Relaxed structures from a DFT study of BuPO3H2 adsorbed on Si(100)-(2×1), with one H on each dimer atom

They can include metastable forms and reference structures, such as a clean host or a free molecule. Learned potentials proposed many of the starting structures, and made any amorphous part.

A slab (C4H59O3PSi112), relaxed in r2SCAN+rVV10 with the first 64 atoms held:
179
Lattice="15.3747 0 0 0 15.3747 0 0 0 34" pbc="T T F"
H 1.139 0 5.006
H 2.704 0 5.006
H 4.983 0 5.006
H 6.548 0 5.006
H 8.827 0 5.006
H 10.392 0 5.006
H 12.671 0 5.006
H 14.235 0 5.006
H 1.137 3.844 5
H 2.707 3.844 5
H 4.98 3.844 5
H 6.551 3.844 5
H 8.824 3.844 5
H 10.395 3.844 5
H 12.668 3.844 5
H 14.238 3.844 5
H 1.139 7.687 5.006
H 2.704 7.687 5.006
H 4.983 7.687 5.006
H 6.548 7.687 5.006
H 8.827 7.687 5.006
H 10.392 7.687 5.006
H 12.671 7.687 5.006
H 14.235 7.687 5.006
H 1.137 11.531 5
H 2.707 11.531 5
H 4.98 11.531 5
H 6.551 11.531 5
H 8.824 11.531 5
H 10.395 11.531 5
H 12.668 11.531 5
H 14.238 11.531 5
Si 0 0 5.928
Si 3.844 0 5.928
Si 7.687 0 5.928
Si 11.531 0 5.928
Si 0 3.844 5.928
Si 3.844 3.844 5.928
Si 7.687 3.844 5.928
Si 11.531 3.844 5.928
Si 0 7.687 5.928
Si 3.844 7.687 5.928
Si 7.687 7.687 5.928
Si 11.531 7.687 5.928
Si 0 11.531 5.928
Si 3.844 11.531 5.928
Si 7.687 11.531 5.928
Si 11.531 11.531 5.928
Si 0 1.922 7.287
Si 3.844 1.922 7.287
Si 7.687 1.922 7.287
Si 11.531 1.922 7.287
Si 0 5.766 7.287
Si 3.844 5.766 7.287
Si 7.687 5.766 7.287
Si 11.531 5.766 7.287
Si 0 9.609 7.287
Si 3.844 9.609 7.287
Si 7.687 9.609 7.287
Si 11.531 9.609 7.287
Si 0 13.453 7.287
Si 3.844 13.453 7.287
Si 7.687 13.453 7.287
Si 11.531 13.453 7.287
Si 1.922 1.957 8.644
Si 5.766 1.957 8.648
Si 9.608 1.957 8.647
Si 13.453 1.956 8.644
Si 1.922 5.731 8.644
Si 5.766 5.73 8.648
Si 9.608 5.73 8.647
Si 13.453 5.732 8.644
Si 1.921 9.64 8.641
Si 5.766 9.638 8.644
Si 9.609 9.638 8.643
Si 13.454 9.641 8.641
Si 1.921 13.421 8.64
Si 5.766 13.425 8.644
Si 9.609 13.424 8.643
Si 13.454 13.421 8.641
Si 1.921 0.001 9.915
Si 5.771 0.003 9.923
Si 9.603 0.003 9.921
Si 13.454 0.001 9.915
Si 1.922 7.687 9.916
Si 5.771 7.684 9.923
Si 9.604 7.685 9.922
Si 13.455 7.687 9.915
Si 1.925 3.844 10.091
Si 5.773 3.844 10.098
Si 9.598 3.844 10.097
Si 13.453 3.844 10.089
Si 1.918 11.531 10.075
Si 5.765 11.532 10.076
Si 9.611 11.531 10.076
Si 13.456 11.532 10.077
Si 0.001 0.001 11.232
Si 3.842 -0.001 11.229
Si 0.001 7.687 11.233
Si 3.844 7.688 11.231
Si 11.532 7.691 11.228
Si 11.532 15.372 11.227
Si 7.688 0.018 11.251
Si 7.688 7.67 11.25
Si 0.001 3.844 11.491
Si 3.848 3.843 11.495
Si 7.686 3.842 11.521
Si 11.527 3.844 11.488
Si -0.001 11.532 11.48
Si 3.838 11.531 11.469
Si 7.689 11.532 11.471
Si 11.536 11.533 11.473
Si 0.002 1.811 12.729
Si 3.845 1.806 12.729
Si 11.538 1.808 12.722
Si 0.002 5.877 12.731
Si 3.846 5.881 12.731
Si 11.538 5.88 12.724
Si 0 9.504 12.722
Si 3.84 9.51 12.712
Si 7.685 9.51 12.711
Si 11.538 9.509 12.715
Si 0 13.56 12.722
Si 3.839 13.553 12.711
Si 7.686 13.554 12.712
Si 11.537 13.556 12.716
Si 7.678 1.82 12.775
Si 7.679 5.866 12.773
Si 1.924 1.193 13.944
Si 9.62 1.174 13.933
Si 13.455 1.199 13.947
Si 1.924 6.498 13.944
Si 9.618 6.521 13.927
Si 13.455 6.491 13.947
Si 1.924 8.904 13.939
Si 5.761 8.919 13.931
Si 9.612 8.923 13.93
Si 13.453 8.899 13.943
Si 5.76 14.143 13.929
Si 9.611 14.146 13.932
Si 1.924 14.161 13.939
Si 13.454 14.165 13.943
Si 5.752 1.169 13.956
Si 5.755 6.518 13.955
O 7.564 3.839 15.159
H 1.923 1.714 15.343
H 9.701 1.665 15.347
H 13.449 1.734 15.341
H 1.923 5.982 15.346
H 13.448 5.957 15.342
H 1.925 9.44 15.333
H 9.616 9.447 15.328
H 13.451 9.436 15.336
H 5.758 9.462 15.323
H 1.925 13.624 15.333
H 5.758 13.598 15.321
H 9.615 13.617 15.33
H 13.451 13.628 15.336
H 5.698 1.629 15.367
H 5.704 6.051 15.366
H 9.688 6.068 15.353
H 4.811 3.883 16.123
H 2.265 3.922 16.534
P 7.665 3.68 16.625
H 9.402 4.924 16.58
H 8.32 1.636 16.651
O 7.704 2.183 17.16
C 4.949 3.814 17.209
O 9.003 4.314 17.22
H 6.362 5.448 17.428
H 4.904 2.749 17.458
C 2.457 3.94 17.609
C 6.323 4.366 17.586
H 3.829 5.605 17.591
C 3.816 4.556 17.908
H 2.407 2.909 17.968
H 1.648 4.5 18.081
H 6.546 4.19 18.643
H 3.994 4.558 18.988

A slab (C4H59O3PSi112), relaxed in r2SCAN+rVV10 with the first 64 atoms held:
179
Lattice="15.3747 0 0 0 15.3747 0 0 0 34" pbc="T T F"
H 1.139 0 5.006
H 2.704 0 5.006
H 4.983 0 5.006
H 6.548 0 5.006
H 8.827 0 5.006
H 10.392 0 5.006
H 12.671 0 5.006
H 14.235 0 5.006
H 1.137 3.844 5
H 2.707 3.844 5
H 4.98 3.844 5
H 6.551 3.844 5
H 8.824 3.844 5
H 10.395 3.844 5
H 12.668 3.844 5
H 14.238 3.844 5
H 1.139 7.687 5.006
H 2.704 7.687 5.006
H 4.983 7.687 5.006
H 6.548 7.687 5.006
H 8.827 7.687 5.006
H 10.392 7.687 5.006
H 12.671 7.687 5.006
H 14.235 7.687 5.006
H 1.137 11.531 5
H 2.707 11.531 5
H 4.98 11.531 5
H 6.551 11.531 5
H 8.824 11.531 5
H 10.395 11.531 5
H 12.668 11.531 5
H 14.238 11.531 5
Si 0 0 5.928
Si 3.844 0 5.928
Si 7.687 0 5.928
Si 11.531 0 5.928
Si 0 3.844 5.928
Si 3.844 3.844 5.928
Si 7.687 3.844 5.928
Si 11.531 3.844 5.928
Si 0 7.687 5.928
Si 3.844 7.687 5.928
Si 7.687 7.687 5.928
Si 11.531 7.687 5.928
Si 0 11.531 5.928
Si 3.844 11.531 5.928
Si 7.687 11.531 5.928
Si 11.531 11.531 5.928
Si 0 1.922 7.287
Si 3.844 1.922 7.287
Si 7.687 1.922 7.287
Si 11.531 1.922 7.287
Si 0 5.766 7.287
Si 3.844 5.766 7.287
Si 7.687 5.766 7.287
Si 11.531 5.766 7.287
Si 0 9.609 7.287
Si 3.844 9.609 7.287
Si 7.687 9.609 7.287
Si 11.531 9.609 7.287
Si 0 13.453 7.287
Si 3.844 13.453 7.287
Si 7.687 13.453 7.287
Si 11.531 13.453 7.287
Si 1.922 1.956 8.643
Si 5.765 1.956 8.643
Si 9.611 1.956 8.647
Si 13.451 1.956 8.648
Si 1.922 5.733 8.643
Si 5.765 5.733 8.643
Si 9.611 5.731 8.647
Si 13.451 5.731 8.647
Si 1.923 9.642 8.642
Si 5.764 9.643 8.642
Si 9.611 9.64 8.646
Si 13.451 9.64 8.646
Si 1.924 13.419 8.64
Si 5.764 13.42 8.641
Si 9.611 13.425 8.645
Si 13.451 13.424 8.645
Si 5.763 0 9.913
Si 9.618 0.003 9.925
Si 13.444 0.002 9.925
Si 1.922 7.688 9.915
Si 5.763 7.689 9.914
Si 9.615 7.685 9.922
Si 13.446 7.685 9.923
Si 1.925 15.373 9.912
Si 1.921 3.845 10.085
Si 5.766 3.844 10.085
Si 9.62 3.844 10.095
Si 13.442 3.844 10.095
Si 1.924 11.532 10.079
Si 5.762 11.532 10.08
Si 9.61 11.533 10.082
Si 13.452 11.533 10.082
Si 3.843 0.001 11.232
Si -0.001 7.69 11.229
Si 3.843 7.688 11.233
Si 7.685 7.693 11.226
Si 0.003 15.37 11.222
Si 7.685 15.373 11.223
Si 11.531 0.021 11.26
Si 11.53 7.671 11.254
Si 3.843 3.843 11.487
Si 7.689 3.841 11.483
Si 11.531 3.837 11.521
Si 15.372 3.843 11.484
Si 0.004 11.534 11.476
Si 3.843 11.533 11.484
Si 7.683 11.535 11.476
Si 11.531 11.538 11.484
Si 0.003 1.806 12.711
Si 3.844 1.812 12.727
Si 7.685 1.807 12.715
Si 0.003 5.877 12.722
Si 3.843 5.875 12.727
Si 7.677 5.878 12.714
Si 0.005 9.508 12.717
Si 3.843 9.503 12.724
Si 7.681 9.509 12.716
Si 11.532 9.508 12.719
Si 0.003 13.559 12.717
Si 3.843 13.563 12.725
Si 7.683 13.561 12.715
Si 11.531 13.563 12.731
Si 11.533 1.822 12.786
Si 11.534 5.861 12.772
Si 1.919 1.203 13.94
Si 5.768 1.203 13.941
Si 1.921 6.488 13.943
Si 5.764 6.489 13.944
Si 9.592 6.513 13.926
Si 13.466 6.512 13.944
Si 1.921 8.897 13.944
Si 5.765 8.897 13.943
Si 9.604 8.916 13.935
Si 13.458 8.915 13.938
Si 1.92 14.17 13.942
Si 5.766 14.17 13.942
Si 9.598 14.163 13.94
Si 13.462 14.162 13.942
Si 9.59 1.194 13.954
Si 13.476 1.192 13.952
O 11.541 3.767 15.19
H 1.911 1.741 15.334
H 5.774 1.738 15.335
H 13.576 1.696 15.348
H 1.915 5.953 15.339
H 5.772 5.952 15.338
H 9.488 6.02 15.338
H 1.919 9.431 15.338
H 5.768 9.432 15.337
H 9.599 9.439 15.335
H 13.462 9.447 15.334
H 1.918 13.635 15.337
H 5.77 13.634 15.336
H 9.575 13.618 15.332
H 13.477 13.62 15.335
H 9.495 1.695 15.352
H 13.52 6.037 15.361
H 11.526 1.009 16.415
P 11.745 3.908 16.647
H 13.84 4.383 16.589
H 10.649 5.741 16.555
H 11.36 13.899 17.033
O 13.256 3.846 17.14
O 11.225 5.309 17.207
C 11.521 1.254 17.482
H 9.911 2.711 17.454
C 10.981 2.668 17.684
H 9.675 0.222 17.84
H 12.565 1.213 17.809
C 11.289 14.186 18.085
C 10.7 0.208 18.226
H 12.295 14.142 18.506
H 10.678 13.439 18.593
H 11.096 2.989 18.724
H 10.635 0.481 19.285

A slab (C4H59O3PSi112), relaxed in r2SCAN+rVV10 with the first 64 atoms held:
179
Lattice="15.3747 0 0 0 15.3747 0 0 0 34" pbc="T T F"
H 1.139 0 5.006
H 2.704 0 5.006
H 4.983 0 5.006
H 6.548 0 5.006
H 8.827 0 5.006
H 10.392 0 5.006
H 12.671 0 5.006
H 14.235 0 5.006
H 1.137 3.844 5
H 2.707 3.844 5
H 4.98 3.844 5
H 6.551 3.844 5
H 8.824 3.844 5
H 10.395 3.844 5
H 12.668 3.844 5
H 14.238 3.844 5
H 1.139 7.687 5.006
H 2.704 7.687 5.006
H 4.983 7.687 5.006
H 6.548 7.687 5.006
H 8.827 7.687 5.006
H 10.392 7.687 5.006
H 12.671 7.687 5.006
H 14.235 7.687 5.006
H 1.137 11.531 5
H 2.707 11.531 5
H 4.98 11.531 5
H 6.551 11.531 5
H 8.824 11.531 5
H 10.395 11.531 5
H 12.668 11.531 5
H 14.238 11.531 5
Si 0 0 5.928
Si 3.844 0 5.928
Si 7.687 0 5.928
Si 11.531 0 5.928
Si 0 3.844 5.928
Si 3.844 3.844 5.928
Si 7.687 3.844 5.928
Si 11.531 3.844 5.928
Si 0 7.687 5.928
Si 3.844 7.687 5.928
Si 7.687 7.687 5.928
Si 11.531 7.687 5.928
Si 0 11.531 5.928
Si 3.844 11.531 5.928
Si 7.687 11.531 5.928
Si 11.531 11.531 5.928
Si 0 1.922 7.287
Si 3.844 1.922 7.287
Si 7.687 1.922 7.287
Si 11.531 1.922 7.287
Si 0 5.766 7.287
Si 3.844 5.766 7.287
Si 7.687 5.766 7.287
Si 11.531 5.766 7.287
Si 0 9.609 7.287
Si 3.844 9.609 7.287
Si 7.687 9.609 7.287
Si 11.531 9.609 7.287
Si 0 13.453 7.287
Si 3.844 13.453 7.287
Si 7.687 13.453 7.287
Si 11.531 13.453 7.287
Si 1.923 1.951 8.644
Si 5.765 1.951 8.644
Si 9.609 1.954 8.642
Si 13.451 1.953 8.64
Si 1.923 5.736 8.644
Si 5.765 5.736 8.644
Si 9.61 5.733 8.642
Si 13.451 5.733 8.64
Si 1.923 9.644 8.647
Si 5.765 9.645 8.648
Si 9.609 9.643 8.644
Si 13.453 9.644 8.644
Si 1.923 13.418 8.647
Si 5.764 13.418 8.648
Si 9.609 13.419 8.644
Si 13.453 13.419 8.644
Si 9.608 -0.001 9.917
Si 13.451 -0.001 9.916
Si 1.929 7.69 9.923
Si 5.761 7.69 9.921
Si 9.61 7.687 9.915
Si 13.451 7.687 9.914
Si 1.928 15.372 9.922
Si 5.76 15.372 9.922
Si 1.924 3.844 10.078
Si 5.768 3.843 10.078
Si 9.609 3.844 10.079
Si 13.447 3.843 10.075
Si 1.93 11.531 10.096
Si 5.755 11.531 10.097
Si 9.608 11.532 10.088
Si 13.455 11.531 10.089
Si -0.001 0.001 11.229
Si 7.686 0.001 11.232
Si 11.53 0 11.232
Si 7.688 7.684 11.228
Si 11.531 7.687 11.232
Si 15.373 7.684 11.226
Si 3.844 15.358 11.249
Si 3.846 7.704 11.251
Si 3.848 3.841 11.475
Si 7.69 3.843 11.479
Si 11.529 3.844 11.48
Si 15.369 3.841 11.467
Si 0.003 11.534 11.492
Si 3.841 11.533 11.519
Si 7.684 11.532 11.489
Si 11.532 11.532 11.49
Si 3.846 1.817 12.717
Si 7.688 1.816 12.721
Si 11.528 1.816 12.722
Si 15.37 1.821 12.712
Si 3.852 5.866 12.714
Si 7.69 5.87 12.72
Si 11.529 5.872 12.722
Si 15.366 5.862 12.709
Si 7.689 9.496 12.721
Si 11.531 9.499 12.729
Si 15.366 9.495 12.722
Si 0.001 13.569 12.729
Si 7.685 13.566 12.728
Si 11.531 13.564 12.73
Si 3.848 9.508 12.771
Si 3.839 13.556 12.77
Si 1.917 1.229 13.93
Si 5.767 1.218 13.941
Si 9.608 1.209 13.944
Si 13.453 1.217 13.938
Si 1.918 6.446 13.922
Si 5.77 6.47 13.942
Si 9.608 6.479 13.944
Si 13.453 6.472 13.939
Si 1.909 8.845 13.923
Si 9.608 8.887 13.944
Si 13.451 8.878 13.945
Si 9.608 14.175 13.945
Si 13.453 14.185 13.942
Si 5.781 8.877 13.954
Si 1.913 14.203 13.95
Si 5.769 14.187 13.954
O 3.684 11.529 15.231
H 9.609 1.745 15.338
H 1.912 1.77 15.323
H 5.77 1.759 15.334
H 13.456 1.751 15.332
H 1.913 5.924 15.322
H 5.771 5.929 15.334
H 9.609 5.943 15.337
H 13.457 5.936 15.333
H 1.822 9.301 15.345
H 9.605 9.423 15.339
H 13.458 9.402 15.343
H 9.607 13.642 15.341
H 13.454 13.671 15.343
H 5.836 9.382 15.357
H 1.855 13.736 15.361
H 5.811 13.693 15.362
H 0.897 11.615 16.141
H 3.24 9.277 16.513
H 13.718 11.626 16.533
P 3.718 11.355 16.697
H 5.79 11.895 16.852
O 3.714 9.824 17.156
C 1.021 11.575 17.23
O 5.013 11.923 17.424
H 2.449 13.206 17.417
H 0.968 10.517 17.509
H 15.256 13.368 17.537
C 13.9 11.69 17.608
C 2.393 12.131 17.614
C 15.25 12.331 17.893
H 13.856 10.675 18.01
H 13.082 12.262 18.049
H 2.591 11.984 18.68
H 0.047 12.375 18.974

The free adsorbate (C4H11O3P), relaxed in r2SCAN+rVV10:
19
C4H11O3P
C -3.002 -0.046 0.301
C -1.652 0.561 0.655
C -0.501 -0.108 -0.087
C 0.851 0.51 0.264
P 2.205 -0.224 -0.644
O 2.142 -0.218 -2.111
O 3.477 0.545 -0.047
O 2.287 -1.694 -0.012
H -3.205 0.051 -0.768
H -3.03 -1.109 0.547
H -3.814 0.443 0.841
H -1.48 0.481 1.734
H -1.655 1.632 0.424
H -0.487 -1.176 0.149
H -0.663 -0.03 -1.166
H 0.863 1.579 0.031
H 1.069 0.411 1.332
H 4.113 0.733 -0.746
H 2.483 -2.342 -0.698
